Relaxed surfaces of Bi3O10N2 (P2)

Miller indices refer to the conventional cell with roughly a = 5.6 Å, b = 5.6 Å, c = 12.6 Å, beta = 102.9°. A slab's termination, or an adsorbate's site, needn't be the most stable one. Unless it was free, the lattice is the bulk crystal's, which may come from another functional.

A (001) slab (6 Bi, 4 N and 20 O atoms), relaxed in r2SCAN+rVV10 with the first 10 atoms held:
30
Lattice="5.6577 0 0 0 5.6691 0 0 0 26.4122" pbc="T T F"
O 1.467 1.704 11.647
O 1.837 4.625 11.801
O 4.492 4.203 11.932
O 4.288 1.294 11.953
Bi 0.421 2.978 13.206
Bi 3.25 5.545 13.206
O 2.212 1.294 14.459
O 2.008 4.203 14.481
O 4.663 4.625 14.611
O 5.033 1.704 14.765
O 2.989 0.051 7.267
O 0.199 2.964 7.339
N 3.007 0.061 8.46
N 0.237 2.935 8.53
O 2.233 0.866 9.137
O 5.132 2.139 9.214
O 1.022 3.689 9.214
O 3.775 4.983 9.152
Bi 0.31 0.177 10.624
Bi 3.057 2.895 10.648
Bi 0.533 0.177 15.788
Bi 3.443 2.895 15.764
O 1.368 2.139 17.198
O 5.478 3.689 17.198
O 4.267 0.866 17.275
O 2.725 4.983 17.26
N 0.606 2.935 17.883
N 3.493 0.061 17.952
O 3.511 0.051 19.146
O 0.643 2.964 19.073

A (001) slab (12 Bi, 8 N and 40 O atoms), relaxed in r2SCAN+rVV10 with the first 32 atoms held:
60
Lattice="5.6577 0 0 0 5.6691 0 0 0 38.5374" pbc="T T F"
Bi 0.421 2.978 13.206
Bi 3.25 5.545 13.206
O 2.212 1.294 14.459
O 2.008 4.203 14.481
O 4.663 4.625 14.611
O 5.033 1.704 14.765
Bi 0.557 0.167 15.802
Bi 3.453 2.896 15.791
O 1.385 2.128 17.234
O 5.49 3.698 17.231
O 4.245 0.886 17.297
O 2.712 4.972 17.282
N 0.61 2.924 17.917
N 3.466 0.08 17.973
O 0.629 2.935 19.123
O 3.46 0.089 19.182
O 0.632 0.089 19.355
O 3.464 2.935 19.414
N 0.627 0.08 20.565
N 3.483 2.924 20.62
O 5.505 0.886 21.24
O 2.708 2.128 21.304
O 4.26 3.698 21.306
O 1.38 4.972 21.256
Bi 3.536 0.167 22.735
Bi 0.64 2.896 22.746
O 4.717 1.704 23.772
O 5.087 4.625 23.927
O 1.88 1.294 24.078
O 2.084 4.203 24.057
Bi 3.671 2.978 25.331
Bi 0.842 5.545 25.331
O 2.961 0.031 7.283
O 0.185 2.976 7.359
N 2.989 0.054 8.477
N 0.231 2.946 8.549
O 2.217 0.864 9.151
O 5.131 2.147 9.237
O 1.018 3.7 9.229
O 3.766 4.987 9.171
Bi 0.316 0.193 10.639
Bi 3.058 2.906 10.666
O 1.465 1.722 11.655
O 1.835 4.657 11.819
O 4.272 1.272 11.976
O 4.447 4.176 11.976
O 5.478 1.272 26.562
O 5.303 4.176 26.561
O 2.258 4.657 26.718
O 2.628 1.722 26.883
Bi 3.776 0.193 27.898
Bi 1.035 2.906 27.871
O 4.619 2.147 29.301
O 3.074 3.7 29.308
O 1.876 0.864 29.387
O 0.327 4.987 29.367
N 3.861 2.946 29.988
N 1.104 0.054 30.061
O 3.908 2.976 31.179
O 1.131 0.031 31.254
